Relaxed structures: Im-3m Na(110) on Pm-3n Mo3Ga(100)

6 cells of Na(110) on 3 of Mo3Ga(100), with [1-1-1] along [011]; the film is strained by +2.2% and −3.7% in the plane and +0.5% along its normal. The learned potential PET-MAD placed the film on the substrate, for up to three pairs of terminations. DFT then relaxed up to 6 Å on each side of the interface, with the rest of the substrate held and the rest of the film rigid, and the same atoms of each slab alone.

The interface (Ga15Mo45Na24), relaxed in r2SCAN+rVV10:
84
Lattice="4.9352 4.9352 0 -9.8703 4.9352 0 0 0 35.84" pbc="T T F"
Mo -0.024 2.463 6.742
Mo -4.959 7.398 6.742
Mo -0.024 7.398 6.742
Ga 0.001 -0.001 7.763
Ga -4.934 4.935 7.763
Ga 0.001 4.934 7.763
Mo -2.464 1.248 7.909
Mo -2.464 3.689 7.907
Mo 2.472 3.689 7.907
Mo -7.399 6.183 7.909
Mo -2.464 6.183 7.909
Mo -2.464 8.624 7.907
Mo -4.933 2.469 9.038
Mo 0.002 2.469 9.038
Mo -4.933 7.404 9.038
Ga -2.465 2.469 10.329
Mo -8.643 4.937 10.287
Mo -6.162 4.936 10.284
Mo -3.708 4.937 10.287
Mo -1.227 4.936 10.284
Mo 1.227 4.937 10.287
Mo 3.708 4.936 10.284
Ga -7.4 7.404 10.329
Ga -2.465 7.404 10.329
Mo -4.933 2.467 11.556
Mo 0.002 2.467 11.556
Mo -4.933 7.402 11.556
Ga 0 0 12.761
Mo -2.468 1.234 12.761
Mo -7.403 3.701 12.761
Mo -2.468 3.701 12.761
Mo 2.468 3.701 12.761
Ga -4.935 4.935 12.761
Ga 0 4.935 12.761
Mo -7.403 6.169 12.761
Mo -2.468 6.169 12.761
Mo -4.934 2.468 14.038
Mo 0 2.468 14.038
Mo -4.935 7.403 14.037
Ga -2.467 2.468 15.18
Ga 2.468 2.467 15.177
Mo -8.648 4.933 15.219
Mo -6.156 4.938 15.219
Mo -3.713 4.932 15.219
Mo -1.221 4.938 15.223
Mo 1.221 4.933 15.222
Mo 3.713 4.938 15.219
Ga -2.467 7.403 15.177
Mo -4.934 2.468 16.585
Mo 0 2.467 16.585
Mo -4.934 7.403 16.581
Mo -7.395 3.728 17.535
Mo -2.462 3.73 17.538
Mo 2.472 3.725 17.533
Mo -7.409 6.142 17.534
Mo -2.471 6.145 17.533
Mo 2.463 6.14 17.538
Ga -4.934 4.94 17.748
Ga -4.935 9.866 17.748
Ga 0.001 4.935 17.761
Na -0.093 2.398 19.714
Na -4.838 2.538 19.716
Na -4.926 7.407 19.701
Na 2.322 4.809 20.495
Na -7.39 4.945 20.481
Na -2.317 5.063 20.496
Na -2.455 2.473 23.188
Na 1.761 1.926 23.316
Na -4.463 5.587 23.306
Na -1.827 7.911 23.307
Na -5.455 9.164 23.312
Na 0.009 4.949 23.384
Na -0.417 2.069 26.296
Na -4.529 2.891 26.296
Na 2.051 4.536 26.296
Na -2.062 5.359 26.296
Na -6.174 6.181 26.296
Na -3.707 8.649 26.296
Na 1.64 1.661 29.267
Na -2.473 2.484 29.267
Na -6.585 3.306 29.267
Na 4.107 4.129 29.267
Na -0.005 4.952 29.267
Na -4.118 5.774 29.267

The strained slab of Im-3m Na(110) alone (Na24), relaxed in r2SCAN+rVV10:
24
Lattice="4.9352 4.9352 0 -9.8703 4.9352 0 0 0 22.4" pbc="T T F"
Na -0.401 2.062 6.78
Na -4.514 2.898 6.798
Na 2.071 4.536 6.803
Na -2.038 5.358 6.81
Na -6.175 6.174 6.816
Na -3.695 8.639 6.774
Na 1.626 1.663 9.713
Na -2.448 2.494 9.707
Na -6.6 3.313 9.704
Na 0.015 4.973 9.718
Na -4.118 5.75 9.718
Na -5.744 9.051 9.71
Na -0.406 2.081 12.655
Na -4.519 2.903 12.655
Na 2.062 4.548 12.655
Na -2.051 5.371 12.655
Na -6.164 6.194 12.655
Na -3.696 8.661 12.655
Na 1.651 1.674 15.626
Na -2.462 2.496 15.626
Na -6.575 3.319 15.626
Na 4.118 4.141 15.626
Na 0.006 4.964 15.626
Na -4.107 5.786 15.626

The interface (Ga15Mo45Na24), relaxed in r2SCAN+rVV10:
84
Lattice="4.9352 4.9352 0 -9.8703 4.9352 0 0 0 35.84" pbc="T T F"
Ga -2.473 2.466 7.038
Ga 2.462 2.466 7.038
Ga -2.473 7.401 7.038
Mo -8.643 4.93 7.388
Mo -6.164 4.935 7.388
Mo -3.707 4.93 7.388
Mo -1.229 4.935 7.388
Mo 1.228 4.93 7.388
Mo 3.706 4.935 7.388
Mo -0.003 2.465 8.248
Mo -4.938 7.4 8.248
Mo -0.003 7.4 8.248
Mo -2.468 1.244 9.583
Mo -2.467 3.691 9.581
Mo 2.468 3.691 9.581
Mo -7.403 6.18 9.583
Mo -2.468 6.18 9.583
Mo -2.467 8.626 9.581
Ga 0.001 0 9.681
Ga -4.934 4.935 9.681
Ga 0.001 4.935 9.681
Mo -4.936 2.467 10.794
Mo 0 2.467 10.794
Mo -4.936 7.403 10.794
Ga -2.468 2.468 12.044
Ga 2.468 2.468 12.044
Mo -8.636 4.935 12.044
Mo -6.169 4.935 12.044
Mo -3.701 4.935 12.044
Mo -1.234 4.935 12.044
Mo 1.234 4.935 12.044
Mo 3.701 4.935 12.044
Ga -2.468 7.403 12.044
Mo 0.001 2.462 13.254
Mo -4.936 7.408 13.256
Mo 0 7.402 13.252
Mo -2.465 1.239 14.527
Mo -2.468 3.695 14.52
Mo 2.472 3.695 14.528
Ga -4.942 4.937 14.491
Ga 0.006 4.933 14.492
Ga 4.935 4.934 14.501
Mo -7.406 6.177 14.526
Mo -2.467 6.177 14.519
Mo -2.47 8.633 14.53
Mo -4.936 2.468 15.717
Mo -0.002 2.465 15.719
Mo -4.932 7.406 15.723
Mo -3.694 4.92 16.903
Mo -1.241 4.938 16.908
Mo -8.632 4.936 16.95
Mo -6.154 4.945 16.952
Mo 1.219 4.923 16.959
Mo 3.704 4.93 16.957
Ga -2.468 2.462 17.075
Ga -7.402 7.398 17.075
Ga -2.467 7.393 17.081
Mo -0.008 2.447 18.028
Mo -4.935 2.473 18.019
Mo -4.926 7.51 18.036
Na -2.7 1.602 19.981
Na -4.178 5.153 20.039
Na -2.209 8.396 19.954
Na 2.465 2.578 20.069
Na -0.729 4.791 20.059
Na 0.026 0.059 20.185
Na -0.275 2.303 22.896
Na -4.562 7.687 22.884
Na -3.569 3.699 23.101
Na 2.2 4.685 23.139
Na -7.044 5.332 23.117
Na -1.202 6.388 23.063
Na 0.052 0.079 26.008
Na -3.238 1.724 26.008
Na 2.519 2.546 26.008
Na -6.528 3.369 26.008
Na -0.771 4.191 26.008
Na -4.061 5.836 26.008
Na -0.355 2.135 28.98
Na -3.646 3.78 28.98
Na 2.112 4.603 28.98
Na -6.936 5.425 28.98
Na -1.178 6.248 28.98
Na -4.468 7.893 28.98
